Relaxed structures: Fm-3m Cu(100) on P4/nmm ZrS(001)

2 cells of Cu(100) on 1 of ZrS(001), with [010] along [100]; the film is strained by +0.6% and +0.6% in the plane and −0.9% along its normal. The learned potential PET-MAD placed the film on the substrate, for up to three pairs of terminations. DFT then relaxed up to 6 Å on each side of the interface, with the rest of the substrate held and the rest of the film rigid, and the same atoms of each slab alone.

The interface (Cu14S6Zr6), relaxed in r2SCAN+rVV10:
26
Lattice="3.592 0 0 0 3.592 0 0 0 40.32" pbc="T T F"
S 1.79 3.582 6.618
Zr 3.586 1.785 7.342
Zr 1.796 3.581 9.285
S 0.001 1.786 9.996
S 1.796 0 12.315
Zr 0 1.796 12.937
Zr 1.796 0 15.004
S 0 1.796 15.626
S 1.804 0.004 17.918
Zr 0.008 1.8 18.436
Zr 1.808 0.003 20.549
S 0.012 1.799 21.082
Cu 0.927 0.881 23.22
Cu 2.693 2.707 23.219
Cu 2.709 0.897 24.965
Cu 0.912 2.692 24.965
Cu 0.912 0.897 26.733
Cu 2.709 2.692 26.733
Cu 2.709 0.896 28.49
Cu 0.913 2.692 28.49
Cu 0.912 0.897 30.227
Cu 2.708 2.693 30.227
Cu 2.706 0.895 31.99
Cu 0.91 2.691 31.99
Cu 0.909 0.895 33.692
Cu 2.706 2.691 33.692

The strained slab of Fm-3m Cu(100) alone (Cu14), relaxed in r2SCAN+rVV10:
14
Lattice="3.592 0 0 0 3.592 0 0 0 24" pbc="T T F"
Cu 0.919 0.892 6.797
Cu 2.714 2.688 6.798
Cu 2.714 0.891 8.503
Cu 0.918 2.688 8.503
Cu 0.92 0.892 10.264
Cu 2.716 2.688 10.265
Cu 2.716 0.891 12.001
Cu 0.92 2.687 12.001
Cu 0.92 0.892 13.737
Cu 2.716 2.688 13.737
Cu 2.713 0.891 15.501
Cu 0.917 2.687 15.501
Cu 0.917 0.89 17.203
Cu 2.713 2.686 17.203
